Relaxed structures from a DFT study of these cases:
- perovskite SrTiO3 with 2 Ca for Sr in 8 formula units; one quasi-random cell, stress-free
- perovskite CaTiO3; stress-free

They can include metastable forms, forms that only their symmetry keeps from distorting, and reference structures, such as a clean host or a free molecule. Many lattices were held, and may come from another functional. Learned potentials proposed many of the starting structures, and made any amorphous part.

A crystal, started in the perovskite structure (2 Ca, 24 O, 6 Sr and 8 Ti atoms), loosely relaxed in PBEsol with the lattice free:
40
Lattice="7.7563 0.003 0.0006 0.003 7.7607 0.0005 0.0006 0.0005 7.7245" pbc="T T T"
O 5.603 1.885 0.008
O 2.185 1.983 0.008
Sr 3.85 3.835 0.005
Sr 7.755 3.838 0.006
O 1.668 5.828 0.008
O 6.136 5.956 0.009
Sr 3.87 7.735 0.006
O 0.022 1.742 1.654
O 3.916 5.707 1.698
Ti 1.87 1.92 1.925
Ti 5.776 1.941 1.94
O 5.995 3.889 1.873
Ti 5.78 5.835 1.929
Ti 1.873 5.86 1.946
O 2.123 7.76 1.886
O 5.723 0.009 2.035
O 1.817 3.879 1.982
O 3.907 2.066 2.173
O 0.029 6.022 2.227
Sr 3.836 0.04 3.868
Ca 7.619 0.071 3.864
O 1.665 1.835 3.87
O 6.13 1.977 3.87
Sr 3.825 3.933 3.867
Sr 7.73 3.956 3.868
O 5.618 5.748 3.871
O 2.207 5.852 3.871
O 0.029 6.021 5.514
O 3.907 2.064 5.566
O 5.727 0.01 5.709
Ti 1.869 1.921 5.805
Ti 5.778 1.943 5.792
O 1.821 3.88 5.759
Ti 5.779 5.836 5.802
Ti 1.875 5.861 5.784
O 5.992 3.889 5.869
O 2.119 7.761 5.858
O 3.916 5.711 6.041
O 0.022 1.748 6.086
Ca 7.732 7.724 7.724

A crystal, started in the perovskite structure (2 Ca, 24 O, 6 Sr and 8 Ti atoms), loosely relaxed in PBEsol with the lattice free:
40
Lattice="7.7569 0.0039 -0.0023 0.0039 7.759 0.003 -0.0023 0.003 7.7559" pbc="T T T"
O 1.759 1.737 0.026
O 6.084 2.063 0.012
O 5.754 5.64 0.027
O 2.141 5.914 0.04
O 3.937 1.766 1.786
O 2.127 3.844 1.841
O 0.062 5.632 1.85
O 6.105 7.747 1.761
Ti 1.914 1.962 1.901
Ti 5.821 1.98 1.892
Ti 1.918 5.873 1.912
Ti 5.838 5.877 1.891
O 5.743 3.859 2.119
O 3.952 5.956 2.1
O 0.05 2.043 2.176
O 1.813 7.735 2.152
Ca 7.687 0.111 3.739
Sr 0.025 3.924 3.848
Sr 3.858 0.017 3.856
O 5.727 1.721 3.89
O 2.163 2.037 3.904
Sr 3.872 3.913 3.857
O 1.875 5.668 3.919
O 6.066 6.035 3.905
O 0.051 1.691 5.631
O 6.033 3.863 5.67
O 3.953 5.671 5.713
O 2.168 7.739 5.735
Ti 1.92 1.96 5.768
Ti 5.815 1.978 5.77
Ti 1.923 5.882 5.791
Ti 5.834 5.885 5.779
O 3.938 2.058 6.001
O 1.838 3.847 5.97
O 0.063 5.989 6.038
O 5.75 7.751 6.048
Ca 7.683 0.113 7.618
Sr 3.868 0.016 7.724
Sr 0.021 3.938 7.736
Sr 3.883 3.927 7.736

A crystal, started in the perovskite structure (CaSr3Ti4O12), relaxed in PBEsol with the lattice free:
{"group": "Pmm2", "cell": {"a": 7.718, "b": 7.731, "c": 7.811}, "sites": [["Ca", "1a", 0, 0, 0.4919], ["Ca", "1a", 0, 0, 0.9627], ["O", "2e", 0.2144, 0, 0.7292], ["O", "2e", 0.27, 0, 0.2802], ["O", "2f", 0.2284, 0.5, 0.2358], ["O", "2f", 0.2727, 0.5, 0.7771], ["O", "2g", 0, 0.2277, 0.2869], ["O", "2g", 0, 0.2772, 0.7393], ["O", "2h", 0.5, 0.2212, 0.7747], ["O", "2h", 0.5, 0.267, 0.2344], ["O", "4i", 0.2239, 0.2227, 0.0065], ["O", "4i", 0.2691, 0.2691, 0.5066], ["Sr", "1b", 0, 0.5, 0.4887], ["Sr", "1b", 0, 0.5, 0.9878], ["Sr", "1c", 0.5, 0, 0.0113], ["Sr", "1c", 0.5, 0, 0.5076], ["Sr", "1d", 0.5, 0.5, 0.0022], ["Sr", "1d", 0.5, 0.5, 0.4872], ["Ti", "4i", 0.2457, 0.2458, 0.2435], ["Ti", "4i", 0.2499, 0.2507, 0.7421]]}

A crystal, started in the perovskite structure (CaSr3Ti4O12), relaxed in r2SCAN+rVV10 with the lattice free:
{"group": "Pmm2", "cell": {"a": 7.736, "b": 7.745, "c": 7.804}, "sites": [["Ca", "1a", 0, 0, 0.494], ["Ca", "1a", 0, 0, 0.9723], ["O", "2e", 0.216, 0, 0.7314], ["O", "2e", 0.2696, 0, 0.2766], ["O", "2f", 0.2289, 0.5, 0.2368], ["O", "2f", 0.2716, 0.5, 0.7737], ["O", "2g", 0, 0.2264, 0.2819], ["O", "2g", 0, 0.2755, 0.7391], ["O", "2h", 0.5, 0.2232, 0.7718], ["O", "2h", 0.5, 0.2666, 0.2358], ["O", "4i", 0.2261, 0.2252, 0.0056], ["O", "4i", 0.2668, 0.2668, 0.5057], ["Sr", "1b", 0, 0.5, 0.4906], ["Sr", "1b", 0, 0.5, 0.9898], ["Sr", "1c", 0.5, 0, 0.01], ["Sr", "1c", 0.5, 0, 0.5066], ["Sr", "1d", 0.5, 0.5, 0.002], ["Sr", "1d", 0.5, 0.5, 0.4916], ["Ti", "4i", 0.2463, 0.2462, 0.2448], ["Ti", "4i", 0.2492, 0.2501, 0.7435]]}

A crystal, started in the perovskite structure (CaSr3Ti4O12), relaxed in LDA with the lattice free:
{"group": "Pmm2", "cell": {"a": 7.649, "b": 7.662, "c": 7.715}, "sites": [["Ca", "1a", 0, 0, 0.4949], ["Ca", "1a", 0, 0, 0.9696], ["O", "2e", 0.2107, 0, 0.7284], ["O", "2e", 0.2748, 0, 0.2771], ["O", "2f", 0.2249, 0.5, 0.2351], ["O", "2f", 0.2754, 0.5, 0.7749], ["O", "2g", 0, 0.2228, 0.2851], ["O", "2g", 0, 0.2805, 0.7375], ["O", "2h", 0.5, 0.2186, 0.7735], ["O", "2h", 0.5, 0.2706, 0.2335], ["O", "4i", 0.2238, 0.2233, 0.0044], ["O", "4i", 0.2689, 0.2681, 0.5047], ["Sr", "1b", 0, 0.5, 0.489], ["Sr", "1b", 0, 0.5, 0.9882], ["Sr", "1c", 0.5, 0, 0.0137], ["Sr", "1c", 0.5, 0, 0.5096], ["Sr", "1d", 0.5, 0.5, 0.0027], ["Sr", "1d", 0.5, 0.5, 0.4917], ["Ti", "4i", 0.2463, 0.2462, 0.246], ["Ti", "4i", 0.2493, 0.25, 0.7447]]}
